Relaxed crystal structures

LaPtGe (I41md), relaxed in PBEsol:
{"group": "I4_1md", "cell": {"a": 4.243, "c": 14.942}, "sites": [["La", "4a", 0, 0, 0], ["Pt", "4a", 0, 0, 0.4149], ["Ge", "4a", 0, 0, 0.5807]]}

LaNi2PtB (Imma), relaxed in r2SCAN:
{"group": "Imma", "cell": {"a": 4.959, "b": 7.298, "c": 8.658}, "sites": [["La", "4e", 0, 0.25, 0.428], ["Ni", "8g", 0.25, 0.5779, 0.25], ["Pt", "4a", 0, 0, 0], ["B", "4e", 0, 0.25, 0.8566]]}

La3IrPt (C2/m), relaxed in r2SCAN:
{"group": "C2/m", "cell": {"a": 15.131, "b": 4.34, "c": 9.866, "beta": 106.38}, "sites": [["La", "4i", 0.0307, 0, 0.3034], ["La", "4i", 0.3059, 0, 0.3656], ["La", "4i", 0.3552, 0, 0.9978], ["Ir", "4i", 0.1632, 0, 0.8146], ["Pt", "4i", 0.3383, 0, 0.6846]]}

La3IrPt (R3), relaxed in r2SCAN:
{"group": "R3", "cell": {"a": 9.039, "c": 17.413}, "sites": [["La", "3a", 0, 0, 0], ["La", "3a", 0, 0, 0.1901], ["La", "3a", 0, 0, 0.7944], ["La", "9b", 0.0849, 0.4029, 0.072], ["La", "9b", 0.923, 0.6005, 0.9248], ["Ir", "9b", 0.3151, 0.2671, 0.0908], ["Pt", "9b", 0.6836, 0.7361, 0.9011]]}

La3NiPt (P21/m), relaxed in r2SCAN:
{"group": "P2_1/m", "cell": {"a": 8.457, "b": 4.008, "c": 8.404, "beta": 107.92}, "sites": [["La", "2e", 0.0674, 0.25, 0.2485], ["La", "2e", 0.3192, 0.25, 0.9764], ["La", "2e", 0.6444, 0.25, 0.3951], ["Ni", "2e", 0.0692, 0.25, 0.5759], ["Pt", "2e", 0.6439, 0.25, 0.7527]]}

La3NiPt (R3), relaxed in r2SCAN:
{"group": "R3", "cell": {"a": 9.043, "c": 17.042}, "sites": [["La", "3a", 0, 0, 0], ["La", "3a", 0, 0, 0.1959], ["La", "3a", 0, 0, 0.7927], ["La", "9b", 0.0966, 0.4026, 0.076], ["La", "9b", 0.9136, 0.5947, 0.9252], ["Ni", "9b", 0.3127, 0.2533, 0.098], ["Pt", "9b", 0.6862, 0.7449, 0.9003]]}
